Relaxed structures: R32 Ni3S2(10-11) on P4/nmm AgLaOS(102)

3 cells of Ni3S2(10-11) on 1 of AgLaOS(102), with [1-10-1] along [010]; the film is strained by +1.1% and +0.1% in the plane and −0.5% along its normal. The learned potential PET-MAD placed the film on the substrate, for up to three pairs of terminations. DFT then relaxed up to 6 Å on each side of the interface, with the rest of the substrate held and the rest of the film rigid, and the same atoms of each slab alone.

The interface (12 Ag, 12 La, 27 Ni, 12 O and 30 S atoms), relaxed in r2SCAN+rVV10:
93
Lattice="4.0521 0 0 0 12.118 0 0 0 43.2" pbc="T T F"
O 0.002 4.626 7.388
S 0.002 1.232 7.653
Ag 0.003 10.714 7.683
La 2.024 3.716 8.122
La 0 6.855 8.121
S 2.029 9.266 8.244
Ag 2.027 0.139 8.835
O 2.026 5.942 8.872
Ag 4.051 1.325 10.344
O 0.001 7.306 10.377
S 0.005 3.929 10.686
La 4.05 9.608 11.016
La 2.025 6.397 11.223
S 2.028 12.057 11.497
O 2.026 8.682 11.831
Ag 2.025 2.601 11.859
Ag 0 3.988 13.341
O 0 10.047 13.341
S 0 6.635 13.685
La 0 0.2 14.024
La 2.026 9.132 14.165
S 2.026 2.696 14.504
Ag 2.026 5.343 14.848
O 2.026 11.402 14.848
O 0 0.639 16.354
Ag 0 6.698 16.354
S 0 9.345 16.698
La 0 2.909 17.037
La 2.026 11.842 17.177
S 2.026 5.406 17.516
O 2.026 1.994 17.86
Ag 2.026 8.053 17.86
O 0.012 3.371 19.343
Ag 0.003 9.424 19.391
S 4.048 12.053 19.704
La 0.02 5.621 20.029
La 2.04 2.425 20.188
S 2.034 8.14 20.567
O 2.047 4.725 20.851
Ag 2.03 10.854 20.88
O 0.024 6.07 22.396
Ag 0.054 12.082 22.546
S 0.071 2.632 22.643
La 4.047 8.309 23.071
La 2.066 5.102 23.164
S 2.068 10.758 23.545
Ag 2.177 1.576 23.866
O 2.026 7.364 23.93
Ni 1.377 11.138 25.738
S 0.38 1.032 25.845
S 0.381 5.089 25.812
Ni 1.406 7.169 25.767
Ni 1.228 3.046 25.887
S 0.382 9.168 25.953
Ni 2.424 1.095 26.762
Ni 2.398 5.101 26.753
Ni 2.426 9.164 26.863
Ni 0.377 0.059 27.821
S 2.381 3.109 27.786
S 2.387 7.098 27.782
S 2.396 11.195 27.773
Ni 0.319 4.127 27.872
Ni 0.367 8.099 27.864
S 0.423 1.029 29.826
Ni 1.416 3.035 29.777
S 0.421 5.077 29.846
Ni 1.429 7.066 29.79
S 0.424 9.107 29.836
Ni 1.423 11.11 29.772
Ni 2.456 1.033 30.806
Ni 2.456 5.072 30.806
Ni 2.456 9.111 30.806
Ni 0.413 0.002 31.826
S 2.459 3.039 31.773
Ni 0.413 4.041 31.826
S 2.459 7.079 31.773
Ni 0.413 8.081 31.826
S 2.459 11.118 31.773
Ni 1.502 2.962 33.743
Ni 1.502 7.001 33.743
Ni 1.502 11.041 33.743
S 0.455 0.969 33.82
S 0.455 5.008 33.82
S 0.455 9.047 33.82
Ni 2.465 0.987 34.837
Ni 2.465 5.026 34.837
Ni 2.465 9.065 34.837
Ni 0.378 3.849 35.692
Ni 0.378 7.888 35.692
Ni 0.378 11.928 35.692
S 2.413 3.022 35.816
S 2.413 7.061 35.816
S 2.413 11.1 35.816

The strained slab of R32 Ni3S2(10-11) alone (27 Ni and 18 S atoms), relaxed in r2SCAN+rVV10:
45
Lattice="4.0521 0 0 0 12.118 0 0 0 23.04" pbc="T T F"
S 0.434 0.98 6.495
S 0.434 5.02 6.495
S 0.434 9.059 6.495
Ni 1.268 2.994 6.626
Ni 1.268 7.033 6.626
Ni 1.268 11.072 6.625
Ni 2.451 1.034 7.485
Ni 2.451 5.073 7.485
Ni 2.451 9.113 7.485
S 2.436 3.071 8.495
S 2.436 7.11 8.495
S 2.436 11.149 8.495
Ni 0.374 0.071 8.576
Ni 0.374 4.11 8.576
Ni 0.374 8.15 8.576
S 0.461 1.034 10.549
Ni 1.461 3.033 10.494
S 0.461 5.073 10.549
Ni 1.461 7.073 10.494
S 0.461 9.113 10.549
Ni 1.461 11.112 10.493
Ni 2.495 1.033 11.52
Ni 2.495 5.073 11.52
Ni 2.495 9.112 11.52
Ni 0.451 0.003 12.54
S 2.498 3.04 12.487
Ni 0.451 4.042 12.54
S 2.498 7.08 12.487
Ni 0.451 8.081 12.54
S 2.498 11.119 12.487
S 0.494 0.969 14.534
Ni 1.541 2.963 14.457
S 0.494 5.009 14.534
Ni 1.541 7.002 14.457
S 0.494 9.048 14.534
Ni 1.541 11.042 14.457
Ni 2.503 0.987 15.551
Ni 2.503 5.027 15.551
Ni 2.503 9.066 15.551
Ni 0.416 3.85 16.406
Ni 0.416 7.889 16.406
Ni 0.416 11.929 16.406
S 2.451 3.023 16.53
S 2.451 7.062 16.53
S 2.451 11.101 16.53
